Relaxed surfaces of Sr8Sb5Br (I-4)

Miller indices refer to the conventional cell with roughly a = 10.0 Å, c = 10.1 Å. A slab's termination, or an adsorbate's site, needn't be the most stable one. Unless it was free, the lattice is the bulk crystal's, which may come from another functional.

A (112) slab (3 Br, 15 Sb and 24 Sr atoms), relaxed in r2SCAN+rVV10 with the first 16 atoms held:
42
Lattice="8.6037 0 0 0 14.0187 0 0 0 27.3569" pbc="T T F"
Sr 6.794 1.712 11.528
Sr 0.902 4.265 11.842
Sr 5.395 6.3 11.765
Sr 3.79 12.337 12.238
Sr 7.95 12.307 12.35
Sb 1.417 0.832 12.816
Sb 5.636 9.676 12.944
Sr 8.184 7.719 13.75
Sb 2.783 6.178 13.788
Sb 6.991 4.343 13.909
Sr 3.872 2.745 13.956
Sb 5.634 0 14.38
Br 1.333 10.514 14.38
Sr 8.262 1.682 15.421
Sr 3.901 8.721 15.592
Sr 2.502 13.309 15.829
Sr 3.68 10.827 8.01
Sr 8.058 13.707 7.989
Sr 6.688 5.238 8.367
Sr 2.215 5.479 8.501
Sb 0.241 2.777 8.625
Sb 4.499 7.738 8.581
Sb 5.493 13.067 9.575
Sb 1.21 11.583 9.726
Sr 2.627 0.867 9.809
Sr 6.933 9.666 9.85
Br 4.44 3.62 10.072
Sb 8.56 6.943 10.288
Sr 2.566 8.673 11.329
Sr 6.678 11.198 15.906
Sr 0.948 5.407 16.639
Sr 5.133 5.255 16.769
Sb 7.277 7.986 16.869
Sb 2.906 2.545 16.992
Sr 5.455 0.432 17.804
Sb 8.454 13.07 17.847
Sb 4.07 11.438 17.861
Br 7.276 3.242 18.197
Sr 1.189 9.869 18.251
Sb 2.95 7.089 18.454
Sr 1.022 1.553 19.224
Sr 5.349 8.891 19.244

A (100) slab (3 Br, 15 Sb and 24 Sr atoms), relaxed in r2SCAN+rVV10 with the first 19 atoms held:
42
Lattice="9.9127 0 0 0 9.9785 0 0 0 30.3116" pbc="T T F"
Sb 4.956 4.989 11.947
Br 0 7.484 11.947
Sr 8.087 4.313 12.699
Sr 6.668 7.986 12.656
Sb 7.43 1.171 13.245
Sr 4.247 1.992 13.659
Sr 0.751 0.676 13.774
Sb 1.297 3.818 14.43
Sb 3.659 8.808 14.421
Sr 4.205 5.665 15.078
Sr 0.709 6.982 15.192
Sb 7.439 6.16 15.606
Sr 8.201 2.997 16.195
Sr 6.782 9.303 16.152
Sb 0 0 16.904
Br 4.956 2.495 16.904
Sr 1.712 2.997 17.613
Sr 3.13 9.303 17.655
Sb 2.473 6.16 18.201
Sr 1.269 3.134 7.883
Sb 2.382 6.056 8.353
Sr 5.542 5.729 8.849
Sr 9.268 6.83 8.898
Sb 8.295 3.744 9.259
Sb 6.564 8.747 9.402
Sr 5.557 1.894 10.159
Sr 9.007 0.733 10.344
Sb 2.301 1.288 10.541
Sr 3.316 8.179 10.832
Sr 1.893 4.45 11.285
Sr 9.241 6.95 18.557
Sr 5.601 5.572 18.72
Sb 8.447 3.817 19.609
Sb 6.453 8.735 19.684
Sr 9.272 0.631 20.004
Sb 2.486 1.128 20.395
Sr 5.514 2.09 20.653
Sr 1.666 4.275 21.102
Sr 3.467 7.955 21.161
Br 0.394 7.275 21.752
Sr 7.433 6.249 21.892
Sb 4.625 4.991 22.007

A (100) slab (5 Br, 25 Sb and 40 Sr atoms), relaxed in r2SCAN+rVV10 with the first 19 atoms held:
70
Lattice="9.9127 0 0 0 9.9785 0 0 0 40.2243" pbc="T T F"
Sb 0 0 16.904
Br 4.956 2.495 16.904
Sr 1.712 2.997 17.613
Sr 3.13 9.303 17.655
Sb 2.473 6.16 18.201
Sr 9.204 6.982 18.616
Sr 5.708 5.665 18.73
Sb 8.615 3.818 19.377
Sb 6.254 8.808 19.387
Sr 9.161 0.676 20.034
Sr 5.665 1.992 20.148
Sb 2.483 1.171 20.563
Sr 1.826 4.313 21.109
Sr 3.244 7.986 21.151
Sb 4.956 4.989 21.86
Br 0 7.484 21.86
Sr 8.087 4.313 22.612
Sr 6.668 7.986 22.569
Sb 7.43 1.171 23.158
Sr 1.255 3.128 7.903
Sb 2.372 6.046 8.381
Sr 5.527 5.707 8.869
Sr 9.253 6.801 8.93
Sb 8.254 3.714 9.215
Sb 6.563 8.726 9.422
Sr 5.541 1.872 10.186
Sr 8.984 0.74 10.362
Sb 2.275 1.299 10.56
Sr 3.307 8.197 10.811
Sr 1.924 4.467 11.331
Sb 5.001 4.97 11.993
Br 0 7.272 12.019
Sr 8.108 4.314 12.638
Sr 6.619 7.952 12.667
Sb 7.417 1.177 13.271
Sr 4.248 2.038 13.695
Sr 0.774 0.69 13.805
Sb 3.63 8.829 14.316
Sb 1.291 3.815 14.479
Sr 4.194 5.712 15.079
Sr 0.699 6.986 15.187
Sb 7.431 6.162 15.615
Sr 8.199 3.015 16.197
Sr 6.782 9.304 16.153
Sr 4.262 1.989 23.571
Sr 0.746 0.692 23.653
Sb 1.279 3.825 24.325
Sb 3.664 8.808 24.325
Sr 4.2 5.662 24.966
Sr 0.701 6.994 25.046
Sb 7.427 6.167 25.555
Sr 8.206 3.011 26.184
Sr 6.749 9.32 26.158
Br 5.01 2.453 26.733
Sb 9.886 0.004 26.752
Sr 1.849 2.932 27.452
Sr 3.075 9.271 27.545
Sb 2.47 6.121 28.011
Sr 9.244 6.927 28.444
Sr 5.598 5.575 28.632
Sb 8.431 3.809 29.551
Sb 6.467 8.731 29.619
Sr 9.294 0.625 29.876
Sb 2.512 1.126 30.268
Sr 5.535 2.083 30.631
Sr 1.667 4.275 30.946
Sr 3.472 7.954 31.055
Br 0.402 7.28 31.605
Sr 7.435 6.244 31.81
Sb 4.611 4.997 31.91

A (121) slab (3 Br, 15 Sb and 24 Sr atoms), relaxed in r2SCAN+rVV10 with the first 16 atoms held:
42
Lattice="8.6037 0 0 -0.0761 14.0651 0 0 0 27.6028" pbc="T T F"
Sr 1.657 8.668 11.751
Sr 5.978 10.765 11.8
Sr 3.395 2.644 12.425
Sr 7.555 2.727 12.506
Sb 1.461 5.293 12.846
Sb 5.71 0.031 12.897
Sr 7.549 7.124 13.808
Sr 3.006 12.355 13.836
Br 4.226 8.825 13.91
Sb 8.526 10.488 13.899
Sb 1.324 0.973 14.397
Sb 5.668 4.483 14.497
Sr 7.397 13.096 15.488
Sr 3.056 6.176 15.611
Sr 4.55 1.651 15.803
Sr 0.267 3.748 15.852
Sr 7.884 1.243 8.059
Sr 4.739 9.631 8.536
Sr 0.471 9.887 8.542
Sb 2.486 7.355 8.59
Sb 6.943 12.323 8.684
Sb 5.972 3.163 9.654
Sr 0.116 5.471 9.714
Sr 4.571 0.044 9.814
Br 1.599 1.631 9.99
Sb 7.004 8.064 10.469
Sb 2.796 11.448 10.542
Sr 4.52 5.938 10.68
Sr 0.161 13.15 11.475
Sr 1.709 9.661 16.456
Sb 8.453 6.926 17.018
Sr 6.407 9.631 17
Sb 4.28 12.437 17.116
Sr 1.715 0.368 17.736
Br 7.24 1.878 17.803
Sr 5.755 5.208 17.835
Sb 2.939 3.384 18.13
Sb 4.018 7.999 18.474
Sb 0.018 11.683 18.667
Sr 6.229 13.569 19.308
Sr 1.734 6.023 19.362
Sr 2.969 10.76 19.634

A (110) slab (4 Br, 20 Sb and 32 Sr atoms), relaxed in r2SCAN+rVV10 with the first 26 atoms held:
56
Lattice="8.6037 0 0 -2.9693 16.2588 0 0 0 29.4187" pbc="T T F"
Sr 6.054 0.63 11.914
Sr 0.267 8.76 11.914
Sb 1.324 5.629 12.036
Sb 4.141 13.759 12.036
Sr 3.082 3.024 12.887
Sr 4.55 6.918 12.916
Sr 5.9 11.153 12.887
Sr -1.236 15.047 12.916
Sb -0.001 1.436 13.871
Sr 7.473 4.49 13.949
Sb 2.816 9.566 13.871
Sr 1.686 12.619 13.949
Br 4.302 0 14.709
Br -1.485 8.129 14.709
Sb 4.354 4.536 15.548
Sr 1.839 6.603 15.469
Sb -1.433 12.666 15.548
Sr 4.656 14.733 15.469
Sr 6.288 2.03 16.502
Sr 1.844 2.142 16.532
Sr 0.501 10.16 16.502
Sr 4.661 10.272 16.532
Sb -0.042 4.657 17.382
Sb 2.775 12.786 17.382
Sr 5.95 6.68 17.505
Sr 0.163 14.81 17.505
Br 1.842 4.091 7.995
Sb 6.995 0.414 8.54
Sr 4.506 2.387 8.564
Sb 1.366 8.643 8.601
Sr -1.08 10.463 8.605
Sr -0.772 6.275 9.453
Sr 3.355 6.338 9.488
Sr 1.892 14.45 9.55
Sr -2.426 14.636 9.563
Sr 0.249 2.578 10.264
Sb 2.865 0.541 10.533
Sb 5.709 8.674 10.459
Sr 3.04 10.646 10.519
Sb 5.73 4.167 11.007
Sb -0.108 12.305 11.051
Sb 8.533 0.012 18.375
Sb 2.673 8.195 18.413
Sb 4.279 1.509 18.883
Sr 6.091 12.864 18.944
Sb -1.566 9.664 18.953
Sr 3.175 4.62 19.114
Sr 7.221 2.997 19.921
Sr 1.272 11.113 19.868
Sr 2.849 15.132 19.87
Sr 0.036 6.848 19.969
Sr 1.985 0.589 20.846
Sb 5.751 5.635 20.829
Sr 4.767 8.512 20.826
Sb 0.009 13.822 20.871
Br 1.241 3.631 21.412

A (121) slab (3 Br, 15 Sb and 24 Sr atoms), relaxed in r2SCAN+rVV10 with the first 16 atoms held:
42
Lattice="8.6037 0 0 -0.0761 14.0651 0 0 0 27.5049" pbc="T T F"
Sr 7.367 8.699 11.702
Sr 3.084 10.796 11.751
Sr 0.501 2.675 12.376
Sr 4.661 2.757 12.457
Sb 2.817 0.062 12.848
Sb 7.171 5.324 12.797
Sr 4.656 7.155 13.759
Sb 5.633 10.519 13.85
Sr 0.113 12.386 13.787
Br 1.333 8.856 13.861
Sb 7.034 1.004 14.348
Sb 2.775 4.514 14.448
Sr 4.503 13.127 15.439
Sr 0.163 6.207 15.562
Sr 1.657 1.682 15.754
Sr 5.978 3.779 15.803
Sr 0.489 4.075 8.009
Sr 1.903 9.552 8.511
Sr 6.202 9.8 8.486
Sb 8.246 7.086 8.603
Sb 4.048 12.072 8.66
Sr 1.933 0.018 9.683
Br 7.266 2.125 9.776
Sb 2.874 3.336 9.803
Sr 5.642 5.371 9.752
Sb 8.537 11.428 10.417
Sb 4.144 8.033 10.502
Sr 5.895 13.277 11.091
Sr 1.66 6.091 11.216
Sr 3.182 9.826 16.269
Sb 1.206 12.47 16.848
Sr 7.46 9.943 16.919
Sb 5.601 7 17.202
Sr 7.311 0.264 17.714
Br 4.281 1.852 17.764
Sr 2.897 5.065 17.771
Sb 0.044 3.282 18.131
Sb 1.37 7.973 18.353
Sb 5.277 11.688 18.622
Sr 2.846 13.561 19.201
Sr 7.739 5.998 19.368
Sr 4.222 8.807 19.572

A (112) slab (6 Br, 30 Sb and 48 Sr atoms), relaxed in r2SCAN+rVV10 with the first 32 atoms held:
84
Lattice="14.0187 0 0 0 17.2074 0 0 0 27.5941" pbc="T T F"
Sr 6.3 3.209 11.765
Sr 4.265 7.701 11.842
Sr 6.3 11.812 11.765
Sr 4.265 16.305 11.842
Sr 12.337 4.814 12.238
Sr 12.337 13.417 12.238
Sr 12.307 0.654 12.35
Sr 12.307 9.257 12.35
Sb 0.832 7.186 12.816
Sb 0.832 15.79 12.816
Sb 9.676 2.968 12.944
Sb 9.676 11.572 12.944
Sr 7.719 0.419 13.75
Sr 7.719 9.023 13.75
Sb 6.178 5.821 13.788
Sb 6.178 14.424 13.788
Sb 4.343 1.613 13.909
Sb 4.343 10.217 13.909
Sr 2.745 4.732 13.956
Sr 2.745 13.335 13.956
Sb 0 2.969 14.38
Br 10.514 7.271 14.38
Sb 0 11.573 14.38
Br 10.514 15.875 14.38
Sr 1.682 0.341 15.421
Sr 1.682 8.945 15.421
Sr 8.721 4.702 15.592
Sr 8.721 13.306 15.592
Sr 13.309 6.102 15.829
Sr 13.309 14.705 15.829
Sr 11.274 1.991 15.906
Sr 11.274 10.595 15.906
Sr 10.965 4.816 8.034
Sr 13.71 9.157 8.007
Sr 10.797 13.608 8.037
Sr 5.313 1.9 8.368
Sr 5.215 10.534 8.403
Sr 5.515 6.39 8.493
Sr 5.515 15.029 8.529
Sb 7.788 4.124 8.6
Sb 7.726 12.67 8.596
Sb 2.782 8.343 8.673
Sb 2.959 17.002 8.732
Sb 13.06 2.99 9.645
Sb 13.093 11.762 9.558
Sr 0.548 15.074 9.611
Sb 11.585 7.393 9.732
Sr 9.762 1.609 9.82
Sr 0.834 5.877 9.789
Sr 9.685 10.277 9.82
Sb 11.367 15.888 10.001
Br 3.675 4.272 10.194
Br 3.68 12.712 10.173
Sb 6.988 0.089 10.397
Sb 6.955 8.65 10.36
Sr 1.696 1.731 11.219
Sr 8.733 6.012 11.226
Sr 8.65 14.645 11.312
Sr 1.72 10.449 11.401
Sr 5.244 7.572 16.261
Sr 5.395 16.294 16.579
Sr 5.225 3.424 16.678
Sr 5.262 12.186 16.677
Sb 7.975 1.439 16.93
Sb 2.56 5.701 17.02
Sb 2.566 14.273 17.046
Sb 7.954 9.926 17.064
Sr 0.467 3.121 17.751
Sr 0.431 11.813 17.786
Sb 13.067 0.148 17.894
Sb 13.143 8.806 17.869
Sb 11.465 13.179 17.884
Sb 11.463 4.551 17.957
Br 3.253 1.346 18.227
Sr 10.088 7.436 18.179
Sr 9.879 16.097 18.154
Sb 7.086 14.303 18.477
Sb 7.031 5.847 18.573
Br 3.584 9.7 18.618
Sr 1.567 16.205 19.24
Sr 8.867 3.347 19.285
Sr 1.478 7.456 19.285
Sr 8.999 12.042 19.322
Sr 6.35 8.712 19.55

A (211) slab (3 Br, 15 Sb and 24 Sr atoms), relaxed in r2SCAN+rVV10 with the first 16 atoms held:
42
Lattice="8.6037 0 0 0.0761 14.0651 0 0 0 27.3631" pbc="T T F"
Sr 1.762 5.25 11.561
Sr 5.976 7.05 11.751
Sr 7.631 13.015 12.203
Sr 3.471 13.127 12.173
Br 1.409 1.716 12.716
Sb 5.745 10.411 12.719
Sr 3.132 8.596 13.621
Sr 7.444 3.66 13.666
Sb 8.604 6.986 13.728
Sb 4.217 5.215 13.787
Sb 5.709 0.888 14.158
Sb 1.537 11.43 14.25
Sr 7.625 9.677 15.348
Sr 3.161 2.562 15.453
Sr 4.656 12.267 15.612
Sr 0.189 0.003 15.803
Sr 3.29 0.361 7.928
Sr 0.606 6.133 8.326
Sr 4.793 5.709 8.441
Sb 2.537 3.462 8.557
Br 6.963 8.329 8.741
Sr 8.528 1.522 9.445
Sr 4.57 10.672 9.62
Sb 1.468 12.476 9.645
Sb 5.796 13.863 9.713
Sb 2.9 7.843 10.009
Sb 7.217 4.426 10.241
Sr 0.375 9.71 11.14
Sr 4.683 2.577 11.187
Sr 6.204 6.152 16.148
Sr 1.86 6.075 16.501
Br 4.057 8.853 16.78
Sb 8.533 3.349 16.906
Sr 5.849 1.333 17.723
Sr 1.469 10.925 17.774
Sb 7.122 12.239 17.793
Sb 2.954 13.877 17.829
Sb 8.346 7.917 18.3
Sb 4.349 4.405 18.368
Sr 5.925 9.722 19.067
Sr 2.027 2.424 19.199
Sr 7.294 5.099 19.389

A (110) slab (2 Br, 10 Sb and 16 Sr atoms), relaxed in r2SCAN+rVV10 with the first 11 atoms held:
28
Lattice="8.6037 0 0 -2.8172 8.1294 0 0 0 28.6588" pbc="T T F"
Sr 6.026 5.514 11.914
Sb 0.034 7.537 12.036
Sr 4.737 1.922 12.887
Sr 0.578 2.034 12.916
Sr 1.915 5.591 13.949
Sb 4.43 7.658 13.871
Br -1.409 4.065 14.709
Sb 2.892 2.629 15.548
Sr -1.055 7.705 15.469
Sr 5.976 1.041 16.532
Sr 4.626 5.277 16.502
Br 4.11 0.434 8.004
Sr 4.844 3.466 8.622
Sb 5.829 6.453 8.621
Sr 1.459 1.02 9.468
Sr 0.126 5.279 9.471
Sr 3.258 7.555 10.244
Sb 7.179 2.554 10.548
Sb 2.791 4.042 11.11
Sr 0.312 3.474 17.392
Sb 1.396 6.61 17.48
Sb 5.772 8.02 18.445
Sr 3.053 1.562 18.894
Sb 5.769 3.484 18.957
Sr 3.505 5.75 19.876
Sr -0.803 5.861 19.903
Sr 7.605 1.756 20.851
Sb 1.408 3.652 20.893

A (213) slab (4 Br, 20 Sb and 32 Sr atoms), relaxed in r2SCAN+rVV10 with the first 27 atoms held:
56
Lattice="8.6037 0 0 -2.8933 21.4172 0 0 0 27.3864" pbc="T T F"
Sr 2.474 16.655 11.578
Sr 5.445 3.392 11.705
Br 4.226 19.519 11.667
Sr 6.683 7.138 11.878
Sb 5.676 15.149 11.908
Sr 2.24 7.13 11.994
Sb 4.311 9.716 11.968
Sb 1.28 13.371 12.375
Sr 8.288 1.121 12.559
Sr 6.765 11.81 12.724
Sr 0.902 20.555 13.021
Sb -0.075 4.66 13.077
Sr -1.809 17.989 13.197
Sb -0.076 9.196 13.662
Sr 2.474 2.891 14.239
Br 4.226 5.755 14.328
Sr 2.552 11.045 14.365
Sr 3.79 14.791 14.539
Sb 5.676 1.385 14.569
Sb 1.417 17.369 14.629
Sr -0.654 14.784 14.654
Sb -1.613 21.024 15.036
Sr 5.395 8.775 15.22
Sr 3.872 19.464 15.385
Sr 0.902 6.791 15.682
Sb 5.636 12.313 15.737
Sr 6.794 4.225 15.858
Sr 6.641 4.864 8.13
Sr 5.404 8.745 8.996
Sb -0.116 7.461 9.13
Sb 7.391 1.861 9.22
Br 6.861 11.913 9.305
Sr -1.96 20.755 9.47
Sr 2.184 21.038 9.513
Sb 4.204 5.812 9.801
Sr 1.295 4.07 10.013
Sr -0.558 14.98 9.999
Sb 0.161 18.312 10.058
Sr 0.816 10.237 10.63
Sr 3.976 12.772 10.656
Sb 2.827 1.411 10.994
Sb 5.76 16.771 16.181
Sr -0.333 10.352 16.919
Br 1.609 13.41 16.875
Sr -0.395 18.782 16.962
Sb 1.465 3.775 17.247
Sb 2.682 9.013 17.172
Sr 3.793 1.246 17.426
Sr 7.76 1.049 17.563
Sb 6.926 7.439 17.632
Sr 2.988 16.847 17.759
Sr 4.018 5.883 18.169
Sr 3.857 11.653 18.152
Sb 2.463 19.887 18.321
Sb 5.767 3.259 18.919
Sr -0.424 5.117 19.429

A (233) slab (5 Br, 25 Sb and 40 Sr atoms), relaxed in r2SCAN+rVV10 with the first 29 atoms held:
70
Lattice="14.0653 0 0 -0.0465 16.4482 0 0 0 27.5386" pbc="T T F"
Sb 12.178 9.794 11.518
Sr 3.607 2.558 11.938
Sr 1.487 10.835 11.917
Sb 10.349 4.535 11.969
Br 8.663 12.749 11.96
Sr 13.052 6.795 12.621
Sr 5.884 15.127 12.717
Sr 5.166 8.546 12.909
Sr 14.022 0.314 13.123
Sb 0.826 3.812 13.213
Sr 9.625 1.6 13.328
Sb 4.313 11.928 13.257
Sr 9.519 9.88 13.481
Sb 13.926 13.501 13.549
Sb 5.145 5.313 13.637
Sr 8.52 6.355 14.036
Sb 3.316 0.054 14.088
Br 1.63 8.269 14.079
Sr 10.593 14.525 14.057
Sr 6.02 2.315 14.74
Sr 12.917 10.647 14.836
Sr 12.199 4.066 15.028
Sr 6.943 12.282 15.242
Sb 7.812 15.78 15.332
Sb 11.345 7.447 15.376
Sr 2.546 13.567 15.447
Sr 2.486 5.399 15.6
Sb 6.893 9.02 15.668
Sb 12.178 0.833 15.756
Sr 3.406 12.054 7.949
Sr 5.573 7.272 8.624
Sr 13.628 15.729 8.617
Sr 5.042 1.076 8.814
Sr 0.07 9.288 8.869
Sb 0.549 12.774 8.922
Sb 4.537 4.244 8.96
Sb 13.592 6.184 9.212
Sb 5.445 14.232 9.243
Sb 3.38 9.295 9.685
Br 1.922 0.69 9.907
Sr 10.592 7.182 9.992
Sr 8.453 15.476 9.963
Sr 12.9 3.351 10.567
Sr 6.145 11.281 10.611
Sr 2.412 6.007 10.74
Sb 7.704 8.258 10.92
Sr 12.115 12.892 10.932
Sb 11.463 16.299 10.877
Sr 7.103 4.608 11.021
Sb 6.914 1.403 11.448
Sr 2.56 14.336 11.354
Br 8.712 3.787 15.867
Sb 10.264 12.145 16.235
Sr 1.417 1.862 16.387
Sr 3.831 10.043 16.623
Sr 13.057 14.073 16.836
Sr 5.847 5.998 16.932
Sr 4.852 16.131 17.103
Sr 9.506 1.333 17.321
Sr 9.573 9.202 17.32
Sb 0.724 11.262 17.439
Sr 0.075 7.783 17.508
Sb 4.587 2.875 17.618
Sb 14.024 4.49 17.747
Sb 5.238 12.96 17.969
Sr 8.318 13.911 18.086
Br 1.626 15.483 18.08
Sb 3.274 7.383 18.262
Sr 2.493 12.838 19.418
Sr 2.602 4.568 19.461

A (323) slab (5 Br, 25 Sb and 40 Sr atoms), relaxed in r2SCAN+rVV10 with the first 30 atoms held:
70
Lattice="14.0653 0 0 0.0465 16.4482 0 0 0 27.5317" pbc="T T F"
Sr 13.969 8.037 11.809
Sb 6.986 5.954 11.94
Sb 8.781 14.223 11.856
Sr 1.727 16.09 11.938
Sr 4.36 3.719 12.663
Sr 11.333 11.86 12.804
Sr 12.392 1.903 12.917
Sr 3.286 10.178 12.945
Sb 2.534 6.727 13.342
Sr 7.995 8.76 13.33
Sb 13.1 14.848 13.286
Sr 7.859 0.53 13.474
Br 12.249 5.203 13.53
Sb 3.577 13.428 13.516
Sr 6.936 12.517 13.928
Sb 1.701 2.256 13.975
Sr 8.713 4.122 14.057
Sb 14.019 10.435 14.06
Sr 11.393 8.199 14.782
Sr 4.3 16.34 14.923
Sr 5.36 6.384 15.036
Sr 10.319 14.658 15.064
Sb 6.02 2.88 15.405
Sr 0.963 13.24 15.449
Sb 9.567 11.207 15.461
Sb 10.563 1.46 15.636
Sr 0.827 5.011 15.594
Br 5.216 9.683 15.649
Sr 13.922 0.549 16.047
Sb 8.734 6.736 16.094
Sr 1.663 6.552 7.976
Sr 2.638 1.186 8.493
Sr 11.701 3.075 8.619
Sr 3.947 11.479 8.642
Sr 12.523 9.336 8.799
Sb 12.831 6.044 9.015
Sb 2.875 14.446 9.06
Sb 3.695 4.313 9.178
Br 11.987 12.448 9.446
Sb 1.689 9.476 9.505
Sb 13.857 1.307 9.868
Sr 6.804 3.44 9.921
Sr 8.834 11.489 10.115
Sr 4.448 7.373 10.646
Sr 11.411 15.593 10.572
Sb 9.653 2.418 11.023
Sr 10.201 5.88 10.962
Sb 5.963 10.533 11.025
Sr 5.462 14.186 10.986
Sr 0.941 4.186 11.165
Sr 0.868 12.563 11.212
Sb 10.631 9.028 11.384
Br 5.346 0.935 11.516
Sb 7.05 14.817 16.08
Sr 1.932 8.676 16.418
Sr 4.334 13.12 17.062
Sr 11.396 4.521 17.151
Sr 12.712 10.762 17.193
Sr 7.912 0.99 17.319
Sr 3.062 2.641 17.347
Sr 7.8 9.463 17.315
Sb 13.071 7.423 17.385
Br 12.463 14.059 17.47
Sb 2.611 15.807 17.538
Sr 6.696 4.926 17.916
Sb 3.731 6.005 17.87
Sb 14.023 3.065 18.237
Sb 1.764 11.375 18.227
Sr 0.806 14.1 19.343
Sr 0.897 5.837 19.395

A (103) slab (4 Br, 20 Sb and 32 Sr atoms), relaxed in r2SCAN+rVV10 with the first 22 atoms held:
56
Lattice="9.9127 0 0 4.9563 15.6838 0 0 0 27.3765" pbc="T T F"
Sr 13.043 14.819 11.331
Sr 5.708 3.245 11.378
Sb 6.254 13.02 11.413
Sr 10.622 7.018 11.501
Sr 6.668 9.742 11.647
Sb 4.956 0.063 11.733
Sb 2.473 3.904 11.679
Sr 9.204 3.772 12.59
Sb 3.659 8.33 12.987
Sr 9.161 12.994 13.37
Sr 6.782 6.846 14.007
Sb 12.396 12.65 14.007
Br 9.913 0.856 14.098
Sr 3.244 1.688 14.349
Sr 3.13 5.421 14.485
Sr 10.664 9.531 14.532
Sb 6.254 3.622 14.566
Sr 5.665 13.304 14.654
Sr 6.668 0.344 14.8
Sb 7.43 10.19 14.833
Sb 9.913 6.349 14.887
Sr 4.247 10.058 15.743
Sr 12.528 9.849 7.32
Sb 2.737 0.044 7.737
Sb 11.15 6.81 8.086
Br 5.205 3.974 8.178
Sr 5.367 13.269 8.176
Sr 5.927 0.567 8.342
Sr 2.084 3.311 8.407
Sr 8.272 4.74 8.367
Sb 5.512 9.793 8.52
Sb 12.054 12.936 8.548
Sr 8.501 8.627 8.584
Sr 9.003 13.306 9.517
Sb 8.75 1.954 9.755
Sr 4.296 6.825 9.884
Sr 1.835 0.583 10.832
Sb 7.443 6.42 10.905
Br 9.799 10.194 11.135
Sr 13.16 11.075 11.161
Sb 8.581 14.603 16.156
Sr 9.136 3.567 16.661
Sr 11.937 13.154 17.282
Sb 2.547 3.149 17.395
Sr 8.143 7.995 17.368
Sr 8.166 11.771 17.539
Br 4.626 7.476 17.601
Sr 0.694 0.023 17.823
Sr 5.735 4.249 17.795
Sb 7.528 0.813 17.947
Sb 10.975 9.889 17.908
Sr 11.304 6.299 18.103
Sb 5.088 12.381 18.146
Sr 4.488 0.776 18.542
Sb 8.367 5.466 19.173
Sr 3.756 9.906 19.52

A (100) slab (4 Br, 20 Sb and 32 Sr atoms), relaxed in r2SCAN+rVV10 with the first 24 atoms held:
56
Lattice="9.9127 0 0 0 19.957 0 0 0 25.3127" pbc="T T F"
Sr 9.161 0.676 10.83
Sr 9.161 10.654 10.83
Sr 5.665 1.992 10.944
Sr 5.665 11.971 10.944
Sb 2.483 1.171 11.359
Sb 2.483 11.149 11.359
Sr 1.826 4.313 11.905
Sr 3.244 7.986 11.947
Sr 1.826 14.292 11.905
Sr 3.244 17.965 11.947
Sb 4.956 4.989 12.656
Br 0 7.484 12.656
Sb 4.956 14.968 12.656
Br 0 17.462 12.656
Sr 8.087 4.313 13.408
Sr 6.668 7.986 13.365
Sr 8.087 14.292 13.408
Sr 6.668 17.965 13.365
Sb 7.43 1.171 13.954
Sb 7.43 11.149 13.954
Sr 4.247 1.992 14.368
Sr 4.247 11.971 14.368
Sr 0.751 0.676 14.482
Sr 0.751 10.654 14.482
Sb 0.247 0.036 7.723
Br 4.392 12.19 7.758
Sr 1.139 2.968 8.355
Sr 1.574 13.258 8.431
Sr 3.744 9.351 8.546
Sr 3.234 19.188 8.454
Sb 2.474 6.344 9.023
Sr 9.335 17.182 9.112
Sb 2.497 16.107 9.183
Sr 5.613 5.676 9.618
Sr 9.314 6.861 9.593
Sr 5.653 15.631 9.579
Sb 8.566 13.737 9.998
Sb 8.436 3.9 10.132
Sb 6.551 8.763 10.065
Sb 6.29 18.75 10.113
Sb 1.477 3.9 15.181
Sb 3.362 8.763 15.248
Sb 3.623 18.75 15.2
Sb 1.347 13.737 15.315
Sr 4.3 5.676 15.695
Sr 0.599 6.861 15.72
Sr 4.259 15.631 15.734
Sb 7.415 16.107 16.13
Sr 0.578 17.182 16.201
Sb 7.438 6.344 16.29
Sr 6.169 9.351 16.767
Sr 8.338 13.258 16.882
Sr 6.679 19.188 16.858
Sr 8.773 2.968 16.958
Sb 9.666 0.036 17.59
Br 5.521 12.19 17.555

A (100) slab with H added as an adsorbate (4 Br, 1 H, 20 Sb and 32 Sr atoms, net moment 1 μB), relaxed in r2SCAN+rVV10 with the first 30 atoms held:
57
Lattice="9.9127 0 0 0 19.957 0 0 0 25.3127" pbc="T T F"
Sb 0.247 0.036 6.473
Br 4.392 12.19 6.508
Sr 1.139 2.968 7.105
Sr 1.574 13.258 7.181
Sr 3.234 19.188 7.204
Sr 3.744 9.351 7.296
Sb 2.474 6.344 7.773
Sb 2.497 16.107 7.933
Sr 9.335 17.182 7.862
Sr 9.314 6.861 8.343
Sr 5.653 15.631 8.329
Sr 5.613 5.676 8.368
Sb 8.566 13.737 8.748
Sb 6.551 8.763 8.815
Sb 8.436 3.9 8.882
Sb 6.29 18.75 8.863
Sr 9.161 0.676 9.58
Sr 9.161 10.654 9.58
Sr 5.665 1.992 9.694
Sr 5.665 11.971 9.694
Sb 2.483 1.171 10.109
Sb 2.483 11.149 10.109
Sr 1.826 4.313 10.655
Sr 3.244 7.986 10.697
Sr 1.826 14.292 10.655
Sr 3.244 17.965 10.697
Sb 4.956 4.989 11.406
Br 0 7.484 11.406
Sb 4.956 14.968 11.406
Br 0 17.462 11.406
Sr 6.742 7.958 12.05
Sr 8.101 14.349 12.033
Sr 6.717 17.979 12.077
Sr 8.05 4.316 12.183
Sb 7.448 11.13 12.538
Sb 7.463 1.211 12.964
Sr 4.228 1.912 13.077
Sr 4.235 11.977 13.194
Sr 0.835 0.718 13.287
Sr 0.638 10.769 13.515
Sb 1.537 3.906 13.968
Sb 3.46 8.805 13.998
Sb 1.337 13.875 14.001
Sb 3.535 18.729 13.993
Sr 4.37 5.74 14.458
Sr 0.691 6.931 14.457
Sr 4.255 15.57 14.483
Sr 0.51 17.095 14.748
Sb 7.392 16.1 14.85
Sb 7.522 6.323 14.991
Sr 6.641 9.537 15.436
Sr 8.363 13.123 15.574
Sr 8.759 3.196 15.707
H 8.908 10.664 15.671
Sr 6.43 19.046 15.669
Br 5.423 12.308 16.137
Sb 9.417 0.101 16.218
